Relaxed crystal structures

CsBrO3 (R3m), relaxed in r2SCAN0:
{"group": "R3m", "cell": {"a": 6.493, "c": 8.161}, "sites": [["Cs", "3a", 0, 0, 0], ["Br", "3a", 0, 0, 0.4706], ["O", "9b", 0.1325, 0.8675, 0.3874]]}

RbClO3 (R3m), relaxed in r2SCAN0:
{"group": "R3m", "cell": {"a": 6.054, "c": 8.073}, "sites": [["Rb", "3a", 0, 0, 0], ["Cl", "3a", 0, 0, 0.4691], ["O", "9b", 0.1299, 0.8701, 0.3994]]}

BaCO3 (R3m), relaxed in r2SCAN0:
{"group": "R3m", "cell": {"a": 5.329, "c": 9.062}, "sites": [["Ba", "3a", 0, 0, 0], ["C", "3a", 0, 0, 0.4428], ["O", "9b", 0.1384, 0.8616, 0.4401]]}

BeSiO3 (Ama2), relaxed in r2SCAN0:
{"group": "Ama2", "cell": {"a": 4.861, "b": 6.288, "c": 7.836}, "sites": [["Be", "4a", 0, 0, 0], ["Si", "4b", 0.25, 0.1337, 0.3189], ["O", "4a", 0, 0, 0.3929], ["O", "4b", 0.25, 0.1187, 0.1124], ["O", "4b", 0.25, 0.3717, 0.395]]}

BeSiO3 (Aem2), relaxed in r2SCAN0:
{"group": "Aem2", "cell": {"a": 5.198, "b": 8.648, "c": 4.592}, "sites": [["Be", "4a", 0, 0, 0], ["Si", "4c", 0.3225, 0.25, 0.3115], ["O", "4c", 0.4023, 0.25, 0.6503], ["O", "8d", 0.1558, 0.0967, 0.25]]}

LiPO3 (Aem2), relaxed in r2SCAN0:
{"group": "Aem2", "cell": {"a": 5.313, "b": 9.297, "c": 4.744}, "sites": [["Li", "4a", 0, 0, 0], ["P", "4c", 0.3251, 0.25, 0.293], ["O", "4c", 0.4263, 0.25, 0.6089], ["O", "8d", 0.1883, 0.1136, 0.2486]]}

LiPO3 (C2221), relaxed in r2SCAN0:
{"group": "C222_1", "cell": {"a": 5.004, "b": 11.386, "c": 4.121}, "sites": [["Li", "4b", 0, 0.7365, 0.25], ["P", "4b", 0, 0.0861, 0.25], ["O", "4a", 0.1433, 0, 0], ["O", "8c", 0.2044, 0.1545, 0.4281]]}

BeCO3 (C2221), relaxed in r2SCAN0:
{"group": "C222_1", "cell": {"a": 4.105, "b": 9.61, "c": 3.698}, "sites": [["Be", "4b", 0, 0.7459, 0.25], ["C", "4b", 0, 0.0794, 0.25], ["O", "4a", 0.1777, 0, 0], ["O", "8c", 0.2083, 0.162, 0.4414]]}

BeCO3 (C2221), relaxed in r2SCAN0:
{"group": "C222_1", "cell": {"a": 7.63, "b": 5.588, "c": 4.413}, "sites": [["Be", "4b", 0, 0.173, 0.25], ["C", "4a", 0.2786, 0, 0], ["O", "4a", 0.105, 0, 0], ["O", "8c", 0.146, 0.3112, 0.4286]]}

BeSiO3 (C2221), relaxed in r2SCAN0:
{"group": "C222_1", "cell": {"a": 3.961, "b": 11.592, "c": 3.99}, "sites": [["Be", "4b", 0, 0.751, 0.25], ["Si", "4b", 0, 0.0859, 0.25], ["O", "4a", 0.201, 0, 0], ["O", "8c", 0.2297, 0.1742, 0.4681]]}
